Relaxed point defects in Y2Si2O7 (P-1)

Each is one defect in a periodic cell, named by the atoms that it adds and removes. Nearby atoms may have rearranged, and its site needn't be the most stable one. Unless it was free, the lattice is the bulk crystal's, which may come from another functional.

Hf in place of one Y atom (HfO56Si16Y15, charge -3), loosely relaxed in r2SCAN:
88
Lattice="-6.3989 -6.6304 -0.0028 -6.8168 6.6374 0.0143 0.2058 0.9297 -11.9933" pbc="T T T"
O -1.596 0.299 -11.953
O -6.574 5.283 -11.06
O -6.304 -1.293 -10.974
O -8.16 -3.75 -10.789
Y -10.831 -0.255 -10.76
O -8.374 2.871 -10.755
Y -4.107 -0.295 -10.732
Y -5.859 -3.596 -10.644
Si -0.843 -0.194 -10.612
Si -7.393 -0.117 -10.575
Y -6.095 2.982 -10.622
O -3.901 -2.544 -10.47
O -4.132 4.11 -10.485
O -6.185 -5.774 -9.953
Si -3.07 3.045 -9.869
O -8.68 -0.625 -9.753
Si -9.673 3.021 -9.832
O -2.033 -0.722 -9.682
O -6.5 0.929 -9.716
O -3.912 1.692 -9.561
O -10.531 1.673 -9.503
O -4.586 -0.732 -8.372
O -5.819 -3.188 -8.287
O -9.033 -3.081 -8.268
O -5.932 3.367 -8.287
O -11.099 -0.795 -8.245
O -9.259 3.505 -8.24
O -1.467 1.245 -7.778
Y -12.392 1.187 -7.705
Y -8.89 -0.844 -7.585
Y -5.777 1.234 -7.623
Si -5.42 -1.849 -7.497
Y -2.334 -0.819 -7.528
Si -5.654 4.727 -7.472
O -8.104 1.236 -7.381
O -6.998 5.543 -7.18
Si -2.385 2.357 -7.11
Si -9.116 2.422 -6.983
O -6.67 -0.972 -6.908
O -3.782 1.601 -6.708
O -10.511 1.78 -6.48
O -4.296 -2.139 -6.3
O -4.817 4.386 -6.079
O -8.443 3.323 -5.798
O -6.198 -5.496 -5.703
O -8.285 -3.594 -5.728
O -9.164 -0.843 -5.383
O -2.558 -0.581 -5.268
O -6.239 1.949 -5.193
Si -3.904 -1.398 -4.876
Si -10.548 -1.43 -4.8
O -4.99 -0.287 -4.522
Si -7.484 2.803 -4.537
Y -3.882 1.778 -4.445
Hf -11.454 1.901 -4.435
Si -6.992 -3.808 -4.337
O -11.479 -0.263 -4.271
Y -7.263 -0.281 -4.316
Y -0.567 -0.184 -4.163
O -3.795 -2.608 -3.748
O -8.313 1.679 -3.695
O -7.082 4.114 -3.681
O -1.805 1.745 -3.586
O -3.996 4.011 -3.642
O -7.245 -2.343 -3.543
O -2.517 -0.767 -2.504
O -9.179 -0.732 -2.421
O -10.949 1.669 -2.398
O -4.337 1.562 -2.283
O -6.56 0.032 -2.216
Si -9.949 -2.109 -2.063
Si -3.338 -2.119 -2.147
O -6.813 6.61 -1.94
Si -5.373 -5.472 -1.501
O -9.102 3.46 -1.511
O -8.912 -3.148 -1.384
Y -6.922 -2.059 -1.367
Si -5.602 1.07 -1.428
Y -8.862 1.22 -1.394
Y -7.119 4.476 -1.394
Y -2.176 1.224 -1.323
O -4.612 -1.948 -1.184
O -4.839 4.689 -1.105
O -6.675 2.242 -0.979
O -6.457 -4.344 -0.938
O -11.443 0.704 -0.088
O -8.118 -0.503 -0.007
O -5.067 0.537 0.002

Hf in place of one Y atom (HfO56Si16Y15, charge -2, atomic moments summing to 0.7 μB), loosely relaxed in r2SCAN:
88
Lattice="-6.3989 -6.6304 -0.0028 -6.8168 6.6374 0.0143 0.2058 0.9297 -11.9933" pbc="T T T"
O -4.88 1.461 -11.97
O -6.344 -1.337 -11.003
O -6.57 5.254 -11.047
O -8.207 -3.815 -10.803
Y -10.846 -0.29 -10.723
Y -4.212 -0.307 -10.685
Si -0.822 -0.191 -10.651
O -8.405 2.846 -10.738
Y -5.907 -3.624 -10.636
Si -7.406 -0.134 -10.602
Y -6.131 2.978 -10.608
O -3.946 -2.558 -10.459
O -4.155 4.077 -10.475
O -6.188 -5.799 -9.922
Si -3.096 3.014 -9.856
O -2.076 -0.679 -9.78
O -8.704 -0.614 -9.787
Si -9.709 3.013 -9.822
O -6.453 0.855 -9.725
O -10.556 1.664 -9.471
O -3.956 1.676 -9.494
O -5.855 -3.188 -8.291
O -9.014 -3.075 -8.287
O -5.981 3.374 -8.267
O -11.094 -0.816 -8.238
O -4.526 -0.773 -8.249
O -9.28 3.518 -8.235
O -1.447 1.242 -7.772
Y -12.353 1.179 -7.73
Y -8.874 -0.825 -7.607
Y -2.277 -0.803 -7.603
Y -5.72 1.237 -7.625
Si -5.451 -1.88 -7.453
Si -5.646 4.719 -7.451
O -8.063 1.253 -7.418
Si -2.325 2.396 -7.109
O -6.955 5.584 -7.08
Si -9.094 2.412 -7.002
O -6.683 -0.946 -6.92
O -3.725 1.69 -6.636
O -10.471 1.738 -6.475
O -4.516 -2.323 -6.151
O -4.805 4.35 -6.073
O -8.096 -3.463 -5.829
O -8.44 3.317 -5.813
O -6.21 -5.304 -5.694
O -9.172 -0.826 -5.401
O -2.588 -0.71 -5.364
O -6.254 1.949 -5.155
Si -3.946 -1.441 -4.877
Si -10.551 -1.418 -4.822
O -4.985 -0.276 -4.536
Si -7.511 2.816 -4.535
Si -7.056 -3.806 -4.412
O -11.513 -0.238 -4.366
Y -4.002 1.793 -4.413
Hf -11.425 1.926 -4.448
Y -7.286 -0.252 -4.334
Y -0.606 -0.23 -4.291
O -3.818 -2.616 -3.714
O -8.358 1.706 -3.694
O -1.808 1.723 -3.704
O -7.099 4.138 -3.702
O -7.216 -2.326 -3.627
O -4.008 4.039 -3.645
O -2.529 -0.743 -2.549
O -9.17 -0.711 -2.449
O -10.999 1.66 -2.41
O -6.544 0.044 -2.236
O -4.329 1.573 -2.249
Si -9.935 -2.089 -2.072
Si -3.33 -2.098 -2.137
O -6.777 6.64 -2.107
Si -12.189 1.125 -1.456
O -9.087 3.484 -1.508
O -8.881 -3.138 -1.437
Y -6.898 -2.06 -1.404
Si -5.605 1.073 -1.408
Y -8.842 1.24 -1.403
Y -7.089 4.507 -1.401
Y -2.163 1.224 -1.35
O -4.597 -1.925 -1.161
O -4.815 4.701 -1.099
O -6.461 -4.369 -0.968
O -6.681 2.249 -0.98
O -1.604 -0.595 -0.067
O -11.487 0.654 -0.065
O -8.085 -0.489 -0.037

Hf in place of one Y atom (HfO56Si16Y15, atomic moments summing to 0.7 μB), loosely relaxed in r2SCAN:
88
Lattice="-6.3989 -6.6304 -0.0028 -6.8168 6.6374 0.0143 0.2058 0.9297 -11.9933" pbc="T T T"
O -4.902 1.438 -11.954
O -11.453 1.499 -11.937
O -6.339 -1.357 -11.03
O -6.561 5.273 -11
O -1.861 2.789 -10.853
O -8.462 2.778 -10.83
Y -10.845 -0.309 -10.664
Y -4.22 -0.332 -10.682
Y -5.957 -3.641 -10.613
Si -7.417 -0.17 -10.629
Si -0.803 -0.163 -10.601
Y -6.162 2.993 -10.601
O -3.973 -2.599 -10.48
O -4.192 4.064 -10.48
Si -9.732 2.973 -9.859
Si -3.137 2.991 -9.892
O -6.226 -5.792 -9.766
O -8.7 -0.663 -9.796
O -2.086 -0.651 -9.766
O -6.489 0.849 -9.758
O -3.99 1.664 -9.475
O -10.551 1.636 -9.4
O -5.871 -3.198 -8.261
O -9.025 -3.124 -8.331
O -4.525 -0.784 -8.287
O -9.241 3.511 -8.3
O -11.108 -0.797 -8.155
O -6.083 3.443 -8.232
Y -5.754 1.224 -7.699
Y -8.85 -0.87 -7.623
Y -2.267 -0.883 -7.592
Y -12.337 1.235 -7.627
Si -5.443 -1.869 -7.46
O -1.429 1.203 -7.543
O -8.065 1.224 -7.428
Si -5.676 4.747 -7.375
Si -9.058 2.422 -7.058
Si -2.446 2.362 -7.142
O -6.674 -0.942 -6.915
O -6.902 5.703 -6.861
O -3.828 1.676 -6.637
O -10.434 1.814 -6.438
O -4.494 -2.286 -6.173
O -4.832 4.273 -6.031
O -8.27 -3.407 -5.877
O -8.37 3.381 -5.917
O -9.185 -0.848 -5.41
O -2.612 -0.688 -5.359
O -6.092 -4.776 -5.254
O -6.352 1.872 -5.001
Si -3.959 -1.449 -4.872
Si -10.562 -1.449 -4.836
Si -7.289 -3.833 -4.6
Si -7.597 2.842 -4.554
O -5.002 -0.311 -4.472
O -11.538 -0.216 -4.466
Y -4.128 1.779 -4.396
Y -7.308 -0.269 -4.326
Y -0.682 -0.326 -4.307
Hf -10.9 1.769 -4.304
O -6.916 -2.486 -3.798
O -1.803 1.707 -3.758
O -8.642 1.788 -3.835
O -3.717 -2.634 -3.731
O -7.154 4.138 -3.699
O -4.02 4.049 -3.633
O -9.029 -0.745 -2.552
O -2.428 -0.748 -2.555
O -10.877 1.5 -2.259
O -6.58 0.115 -2.244
O -4.291 1.557 -2.223
O -6.731 6.685 -2.214
Si -9.867 -2.069 -2.089
Si -3.252 -2.095 -2.143
O -8.801 -3.141 -1.515
O -9.023 3.485 -1.499
Y -6.82 -2.076 -1.424
Si -12.176 1.079 -1.385
Si -5.582 1.084 -1.39
Y -7.036 4.548 -1.36
Y -8.752 1.225 -1.315
Y -2.156 1.234 -1.316
O -4.544 -1.897 -1.207
O -11.126 -1.861 -1.108
O -6.423 -4.365 -0.992
O -6.635 2.287 -0.963
O -8.105 -0.557 -0.072
O -1.493 -0.55 -0.05

Hf in place of one Y atom (HfO56Si16Y15, charge +2, atomic moments summing to 0.9 μB), loosely relaxed in r2SCAN:
88
Lattice="-6.3989 -6.6304 -0.0028 -6.8168 6.6374 0.0143 0.2058 0.9297 -11.9933" pbc="T T T"
O -11.483 1.452 -11.953
O -4.874 1.263 -11.902
O -6.247 -1.291 -10.961
O -6.625 5.273 -10.975
O -8.526 2.825 -10.876
O -1.848 2.821 -10.908
Y -5.936 -3.662 -10.607
Y -10.857 -0.316 -10.646
Si -7.4 -0.138 -10.585
Si -0.881 -0.147 -10.648
Y -6.248 3.028 -10.572
O -3.99 -2.434 -10.495
Hf -4.349 -0.304 -10.53
O -4.212 3.989 -10.509
O -2.263 -0.569 -9.896
Si -3.121 2.948 -9.924
Si -9.778 3.073 -9.895
O -8.688 -0.636 -9.768
O 0.057 0.849 -9.764
O -6.409 0.858 -9.74
O -3.883 1.537 -9.563
O -10.679 1.769 -9.51
O -9.058 -3.166 -8.364
O -4.576 -0.778 -8.376
O -5.901 -3.19 -8.278
O -11.132 -0.788 -8.264
O -6.057 3.415 -8.254
O -9.23 3.55 -8.342
Y -12.371 1.233 -7.674
Y -8.881 -0.892 -7.578
Y -2.286 -0.833 -7.602
Y -5.804 1.24 -7.585
Si -5.467 -1.868 -7.478
O -8.064 1.229 -7.517
O -1.422 1.214 -7.48
Si -5.656 4.75 -7.437
Si -9.074 2.407 -7.138
Si -2.456 2.375 -7.126
O -6.681 -0.936 -6.908
O -6.914 5.659 -6.923
O -10.446 1.713 -6.645
O -3.814 1.651 -6.623
O -4.471 -2.259 -6.212
O -4.711 4.311 -6.141
O -8.285 -3.329 -5.895
O -8.507 3.28 -5.864
O -9.212 -0.707 -5.35
O -2.588 -0.721 -5.371
O -6.105 -4.7 -5.125
O -6.322 1.918 -5.139
Si -10.574 -1.438 -4.861
Si -3.959 -1.429 -4.88
Si -7.349 -3.785 -4.587
Si -7.557 2.838 -4.573
O -11.611 -0.276 -4.516
O -4.999 -0.273 -4.521
Y -10.725 1.784 -4.4
Y -4.133 1.785 -4.363
Y -7.274 -0.274 -4.302
Y -0.655 -0.264 -4.335
O -1.88 1.752 -3.772
O -3.815 -2.558 -3.663
O -6.945 -2.474 -3.74
O -8.46 1.744 -3.735
O -7.134 4.151 -3.736
O -4.003 4.065 -3.648
O -9.068 -0.694 -2.515
O -2.47 -0.703 -2.55
O -6.494 0.025 -2.22
O -10.899 1.601 -2.217
O -6.739 6.715 -2.234
Si -9.863 -2.053 -2.102
Si -3.249 -2.059 -2.109
O -4.282 1.545 -2.149
O -8.79 -3.104 -1.509
O -8.988 3.522 -1.519
Y -6.801 -2.085 -1.384
Si -12.178 1.095 -1.389
Y -6.988 4.552 -1.384
Si -5.555 1.007 -1.326
Y -8.777 1.242 -1.3
Y -2.118 1.258 -1.347
O -11.112 -1.889 -1.086
O -6.407 -4.335 -0.968
O -4.448 -1.898 -1.017
O -6.606 2.21 -0.902
O -1.459 -0.529 -0.121
O -8.064 -0.544 -0.042

Hf in place of one Y atom (HfO56Si16Y15, charge +1), relaxed in HSE06:
88
Lattice="-6.3989 -6.6304 -0.0028 -6.8168 6.6374 0.0143 0.2058 0.9297 -11.9933" pbc="T T T"
O -4.915 1.436 -11.944
O -6.337 -1.348 -11.016
O -6.556 5.276 -11.009
O -1.869 2.78 -10.857
O -8.48 2.774 -10.841
Y -10.818 -0.337 -10.711
Y -4.213 -0.329 -10.665
Y -5.96 -3.613 -10.64
Si -7.413 -0.162 -10.607
Si -0.803 -0.162 -10.627
Y -6.163 2.999 -10.589
O -3.978 -2.595 -10.488
O -4.188 4.051 -10.456
Si -9.749 2.97 -9.872
Si -3.128 2.981 -9.872
O -6.22 -5.768 -9.828
O -8.696 -0.662 -9.783
O -2.068 -0.633 -9.761
O -6.484 0.86 -9.751
O -3.978 1.656 -9.454
O -10.565 1.629 -9.42
O -8.986 -3.151 -8.315
O -5.83 -3.214 -8.291
O -4.484 -0.788 -8.287
O -9.245 3.494 -8.319
O -11.082 -0.797 -8.185
O -6.056 3.438 -8.228
Y -12.284 1.212 -7.755
Y -5.704 1.217 -7.718
Y -8.807 -0.888 -7.625
Y -2.218 -0.886 -7.596
Si -5.419 -1.879 -7.491
O -1.356 1.2 -7.467
O -8.039 1.211 -7.44
Si -5.643 4.752 -7.395
Si -9.025 2.409 -7.091
Si -2.392 2.359 -7.107
O -6.648 -0.944 -6.969
O -6.859 5.718 -6.884
O -3.78 1.698 -6.596
O -10.397 1.785 -6.437
O -4.495 -2.301 -6.193
O -4.787 4.3 -6.052
O -8.344 3.39 -5.968
O -8.163 -3.387 -5.876
O -9.154 -0.817 -5.4
O -2.595 -0.733 -5.366
O -6.368 1.87 -4.962
O -5.978 -4.629 -4.887
Si -3.964 -1.46 -4.897
Si -10.529 -1.439 -4.85
Si -7.611 2.858 -4.592
Si -7.333 -3.776 -4.504
O -5.006 -0.32 -4.498
O -11.488 -0.174 -4.515
Hf -10.807 1.761 -4.355
Y -4.169 1.763 -4.365
Y -7.292 -0.263 -4.294
Y -0.702 -0.307 -4.271
O -8.718 1.793 -3.954
O -3.789 -2.666 -3.752
O -1.868 1.724 -3.763
O -6.993 -2.436 -3.696
O -7.199 4.143 -3.716
O -4.021 4.071 -3.642
O -2.478 -0.759 -2.575
O -9.15 -0.664 -2.512
O -11.009 1.619 -2.363
Si -3.292 -2.108 -2.157
O -6.61 0.102 -2.23
O -4.342 1.566 -2.203
O -6.729 6.645 -2.22
Si -9.905 -2.046 -2.082
O -8.827 -3.11 -1.52
O -9.057 3.461 -1.543
Y -6.842 -2.066 -1.38
Si -12.213 1.079 -1.41
Si -5.627 1.076 -1.369
Y -7.066 4.516 -1.364
Y -2.222 1.247 -1.285
O -4.573 -1.916 -1.214
Y -8.847 1.228 -1.201
O -4.774 4.73 -1.099
O -6.479 -4.397 -0.989
O -6.696 2.258 -0.933
O -1.507 -0.568 -0.074
O -8.119 -0.563 -0.048
O -11.547 0.612 -0.019

Hf in place of one Y atom (HfO56Si16Y15, atomic moments summing to 0.7 μB), loosely relaxed in HSE06:
88
Lattice="-6.3989 -6.6304 -0.0028 -6.8168 6.6374 0.0143 0.2058 0.9297 -11.9933" pbc="T T T"
O -4.912 1.444 -11.942
O -11.475 1.493 -11.938
O -6.339 -1.346 -11.034
O -6.555 5.286 -11.003
O -8.468 2.789 -10.829
O -1.867 2.798 -10.845
Y -10.844 -0.309 -10.661
Y -4.222 -0.332 -10.676
Y -5.964 -3.638 -10.61
Si -7.417 -0.158 -10.634
Si -0.8 -0.153 -10.607
Y -6.176 2.999 -10.602
O -3.982 -2.602 -10.475
O -4.2 4.06 -10.471
Si -9.737 2.974 -9.858
Si -3.142 2.991 -9.884
O -6.234 -5.784 -9.759
O -8.7 -0.653 -9.802
O -2.086 -0.64 -9.777
O -6.49 0.858 -9.763
O -3.985 1.66 -9.465
O -10.55 1.634 -9.408
O -5.854 -3.207 -8.263
O -9.029 -3.129 -8.321
O -4.515 -0.788 -8.291
O -9.236 3.504 -8.299
O -11.101 -0.794 -8.163
O -6.069 3.437 -8.242
Y -5.745 1.218 -7.713
Y -8.84 -0.867 -7.629
Y -2.256 -0.878 -7.602
Y -12.339 1.231 -7.639
Si -5.434 -1.873 -7.467
O -1.426 1.206 -7.519
O -8.056 1.22 -7.432
Si -5.667 4.745 -7.392
Si -9.05 2.413 -7.063
Si -2.452 2.36 -7.132
O -6.671 -0.944 -6.948
O -6.902 5.698 -6.905
O -3.831 1.679 -6.626
O -10.423 1.798 -6.448
O -4.501 -2.289 -6.175
O -4.826 4.276 -6.051
O -8.257 -3.412 -5.874
O -8.363 3.351 -5.908
O -9.177 -0.863 -5.419
O -2.604 -0.704 -5.374
O -6.105 -4.8 -5.143
O -6.344 1.866 -4.976
Si -10.562 -1.452 -4.852
Si -3.954 -1.455 -4.879
Si -7.32 -3.837 -4.579
O -5.001 -0.319 -4.483
O -11.56 -0.244 -4.491
Si -7.587 2.836 -4.541
Y -4.146 1.765 -4.383
Y -7.31 -0.278 -4.31
Y -0.682 -0.314 -4.296
Hf -10.857 1.753 -4.321
O -6.92 -2.504 -3.773
O -8.617 1.776 -3.82
O -3.696 -2.615 -3.726
O -1.845 1.712 -3.749
O -7.158 4.14 -3.698
O -4.008 4.05 -3.646
O -9.028 -0.739 -2.552
O -2.423 -0.735 -2.547
O -10.918 1.53 -2.276
O -6.575 0.11 -2.239
O -4.298 1.555 -2.209
O -6.741 6.697 -2.217
Si -9.865 -2.065 -2.101
Si -3.246 -2.083 -2.146
O -8.801 -3.131 -1.518
O -9.017 3.494 -1.504
Y -6.818 -2.074 -1.417
Si -12.192 1.081 -1.38
Si -5.589 1.082 -1.378
Y -7.035 4.558 -1.365
Y -8.756 1.236 -1.331
Y -2.157 1.242 -1.327
O -4.538 -1.893 -1.208
O -11.126 -1.86 -1.122
O -6.433 -4.359 -0.99
O -6.644 2.284 -0.959
O -8.1 -0.542 -0.075
O -1.481 -0.536 -0.053

Hf in place of one Y atom (HfO56Si16Y15, charge -1), relaxed in HSE06:
88
Lattice="-6.3989 -6.6304 -0.0028 -6.8168 6.6374 0.0143 0.2058 0.9297 -11.9933" pbc="T T T"
O -4.903 1.449 -11.945
O -6.35 -1.338 -11.02
O -6.563 5.264 -11.044
O -1.836 2.799 -10.786
Y -10.848 -0.298 -10.704
Y -4.254 -0.308 -10.664
Si -0.802 -0.163 -10.67
O -8.428 2.831 -10.726
Y -5.943 -3.622 -10.637
Si -7.411 -0.132 -10.622
Y -6.157 2.987 -10.603
O -3.972 -2.571 -10.448
O -4.179 4.069 -10.44
O -6.19 -5.8 -9.872
O -8.713 -0.608 -9.811
O -2.093 -0.628 -9.84
Si -9.732 3.005 -9.814
Si -3.116 3.005 -9.836
O -6.456 0.843 -9.728
O -10.568 1.659 -9.426
O -3.973 1.67 -9.448
O -5.863 -3.189 -8.296
O -9.008 -3.081 -8.274
O -11.104 -0.787 -8.189
O -4.506 -0.785 -8.222
O -6.014 3.411 -8.246
O -9.286 3.534 -8.234
Y -2.259 -0.786 -7.666
Y -12.351 1.206 -7.7
O -1.419 1.246 -7.698
Y -8.851 -0.82 -7.633
Y -5.71 1.254 -7.646
Si -5.472 -1.877 -7.457
O -8.079 1.26 -7.427
Si -5.658 4.743 -7.415
Si -2.317 2.413 -7.082
O -6.688 -0.91 -6.966
Si -9.073 2.438 -7.003
O -6.946 5.638 -7.008
O -3.716 1.727 -6.595
O -10.461 1.822 -6.41
O -4.636 -2.35 -6.109
O -4.834 4.346 -6.042
O -8.02 -3.446 -5.837
O -8.379 3.327 -5.83
O -6.184 -5.239 -5.544
O -9.179 -0.827 -5.427
O -2.622 -0.779 -5.434
O -6.255 1.907 -5.103
Si -3.982 -1.466 -4.891
Si -10.547 -1.412 -4.825
O -4.976 -0.286 -4.505
Si -7.513 2.795 -4.532
Si -7.027 -3.847 -4.439
O -11.513 -0.21 -4.395
Y -4.049 1.787 -4.383
Hf -11.319 1.891 -4.428
Y -0.702 -0.359 -4.341
Y -7.297 -0.272 -4.325
O -3.779 -2.65 -3.742
O -7.156 -2.353 -3.674
O -8.419 1.704 -3.73
O -1.756 1.68 -3.746
O -7.1 4.114 -3.694
O -4.005 4.051 -3.648
O -2.476 -0.773 -2.599
O -9.142 -0.708 -2.484
O -11.005 1.631 -2.412
Si -3.292 -2.114 -2.16
O -6.553 0.071 -2.237
O -4.301 1.546 -2.22
O -6.752 6.674 -2.223
Si -9.904 -2.08 -2.083
O -8.842 -3.135 -1.478
O -9.05 3.481 -1.518
Y -6.86 -2.063 -1.428
Si -12.196 1.106 -1.445
Si -5.594 1.068 -1.389
Y -8.794 1.234 -1.418
Y -2.133 1.228 -1.389
Y -7.047 4.523 -1.399
O -4.565 -1.912 -1.204
O -4.778 4.712 -1.106
O -6.458 -4.379 -0.971
O -6.659 2.259 -0.972
O -8.07 -0.489 -0.06
O -1.483 -0.546 -0.112
O -11.545 0.615 -0.049

Hf in place of one Y atom (HfO56Si16Y15, charge -2, atomic moments summing to 0.7 μB), loosely relaxed in HSE06:
88
Lattice="-6.3989 -6.6304 -0.0028 -6.8168 6.6374 0.0143 0.2058 0.9297 -11.9933" pbc="T T T"
O -4.899 1.463 -11.953
O -6.568 5.263 -11.054
O -6.339 -1.326 -10.998
O -8.213 -3.807 -10.793
Y -10.849 -0.293 -10.723
Y -4.207 -0.307 -10.68
Si -0.819 -0.184 -10.655
O -8.412 2.843 -10.734
Y -5.918 -3.614 -10.637
Si -7.404 -0.123 -10.606
Y -6.142 2.984 -10.612
O -3.954 -2.565 -10.451
O -4.162 4.071 -10.462
O -6.188 -5.793 -9.923
O -2.073 -0.67 -9.786
O -8.703 -0.603 -9.793
Si -9.716 3.005 -9.822
Si -3.1 3.013 -9.844
O -6.458 0.866 -9.726
O -10.557 1.656 -9.467
O -3.945 1.669 -9.481
O -5.843 -3.192 -8.3
O -9.009 -3.079 -8.274
O -4.516 -0.773 -8.255
O -5.962 3.368 -8.27
O -11.086 -0.81 -8.243
O -9.278 3.505 -8.236
Y -12.36 1.177 -7.734
O -1.454 1.236 -7.744
Y -8.859 -0.821 -7.616
Y -2.26 -0.813 -7.62
Y -5.71 1.236 -7.648
Si -5.447 -1.879 -7.467
Si -5.636 4.721 -7.465
O -8.054 1.248 -7.415
Si -2.327 2.396 -7.091
O -6.957 5.571 -7.128
O -6.677 -0.94 -6.953
Si -9.091 2.402 -7.002
O -3.734 1.717 -6.609
O -10.471 1.729 -6.495
O -4.52 -2.314 -6.163
O -4.808 4.373 -6.076
O -8.064 -3.471 -5.821
O -8.44 3.295 -5.806
O -6.166 -5.379 -5.721
O -9.166 -0.823 -5.407
O -2.583 -0.721 -5.38
O -6.257 1.94 -5.118
Si -3.945 -1.44 -4.888
Si -10.545 -1.412 -4.823
O -4.988 -0.279 -4.549
Hf -11.441 1.903 -4.464
Si -7.517 2.814 -4.522
Si -7.068 -3.791 -4.389
Y -4.034 1.777 -4.391
O -11.514 -0.255 -4.334
Y -7.288 -0.249 -4.311
Y -0.605 -0.228 -4.28
O -3.826 -2.604 -3.719
O -8.354 1.699 -3.682
O -1.82 1.734 -3.712
O -3.993 4.036 -3.658
O -7.118 4.139 -3.692
O -7.218 -2.318 -3.618
O -2.539 -0.736 -2.553
O -9.175 -0.699 -2.45
O -11.022 1.662 -2.415
O -6.539 0.045 -2.234
O -4.329 1.568 -2.23
Si -9.926 -2.085 -2.083
Si -3.333 -2.092 -2.144
O -6.792 6.645 -2.099
O -9.084 3.493 -1.523
O -8.87 -3.131 -1.449
Y -6.889 -2.051 -1.395
Si -12.199 1.127 -1.45
Si -5.609 1.07 -1.395
Y -2.157 1.224 -1.354
Y -8.855 1.251 -1.412
Y -7.09 4.511 -1.398
O -4.594 -1.918 -1.161
O -4.808 4.699 -1.116
O -6.468 -4.368 -0.956
O -6.686 2.248 -0.98
O -1.6 -0.586 -0.066
O -11.5 0.65 -0.064
O -8.077 -0.488 -0.044

Hf in place of one Y atom (HfO56Si16Y15, charge -3), loosely relaxed in HSE06:
88
Lattice="-6.3989 -6.6304 -0.0028 -6.8168 6.6374 0.0143 0.2058 0.9297 -11.9933" pbc="T T T"
O -1.584 0.312 -11.962
O -4.885 1.465 -11.975
O -6.571 5.295 -11.07
O -6.302 -1.288 -10.97
O -8.167 -3.742 -10.776
Y -10.839 -0.253 -10.744
Y -4.108 -0.295 -10.724
O -8.384 2.871 -10.745
Y -5.87 -3.593 -10.636
Si -0.842 -0.185 -10.619
Si -7.392 -0.109 -10.583
Y -6.11 2.988 -10.623
O -3.913 -2.547 -10.458
O -4.143 4.105 -10.473
O -6.192 -5.768 -9.946
Si -3.077 3.044 -9.858
O -8.68 -0.613 -9.761
Si -9.684 3.017 -9.826
O -2.036 -0.711 -9.694
O -6.502 0.934 -9.715
O -3.908 1.686 -9.556
O -10.538 1.67 -9.496
O -4.569 -0.728 -8.353
O -5.815 -3.182 -8.287
O -9.034 -3.081 -8.26
O -5.917 3.359 -8.285
O -11.085 -0.791 -8.241
O -9.257 3.497 -8.236
O -1.472 1.242 -7.752
Y -12.394 1.188 -7.706
Y -8.875 -0.838 -7.597
Y -5.766 1.232 -7.635
Si -5.413 -1.847 -7.494
Y -2.315 -0.82 -7.547
Si -5.645 4.729 -7.486
O -8.089 1.232 -7.381
O -7 5.534 -7.237
Si -2.386 2.364 -7.096
Si -9.109 2.411 -6.985
O -6.666 -0.965 -6.926
O -3.791 1.633 -6.683
O -10.505 1.772 -6.492
O -4.307 -2.149 -6.292
O -4.833 4.411 -6.077
O -8.44 3.3 -5.79
O -6.16 -5.549 -5.735
O -8.251 -3.577 -5.737
O -9.165 -0.839 -5.392
O -2.554 -0.601 -5.289
O -6.239 1.941 -5.161
Si -3.902 -1.4 -4.879
Si -10.549 -1.42 -4.801
O -4.988 -0.287 -4.53
Si -7.488 2.796 -4.523
Y -3.916 1.769 -4.428
Hf -11.471 1.885 -4.445
Si -7.005 -3.812 -4.343
Y -7.263 -0.283 -4.299
O -11.48 -0.271 -4.243
Y -0.568 -0.173 -4.167
O -3.8 -2.6 -3.743
O -8.313 1.669 -3.684
O -3.987 4.014 -3.653
O -7.098 4.112 -3.675
O -1.826 1.742 -3.615
O -7.223 -2.347 -3.548
O -2.524 -0.757 -2.511
O -9.174 -0.728 -2.427
O -10.973 1.669 -2.394
O -4.338 1.557 -2.266
O -6.549 0.027 -2.218
Si -9.939 -2.107 -2.073
Si -3.335 -2.111 -2.149
O -6.823 6.614 -1.949
Si -5.383 -5.479 -1.488
O -9.094 3.467 -1.522
O -8.898 -3.144 -1.403
Y -6.912 -2.058 -1.362
Si -5.606 1.066 -1.415
Y -8.867 1.228 -1.409
Y -7.109 4.475 -1.397
Y -2.167 1.223 -1.336
O -4.604 -1.942 -1.179
O -4.826 4.69 -1.113
O -6.68 2.241 -0.979
O -6.463 -4.349 -0.926
O -11.462 0.691 -0.081
O -8.11 -0.5 -0.017
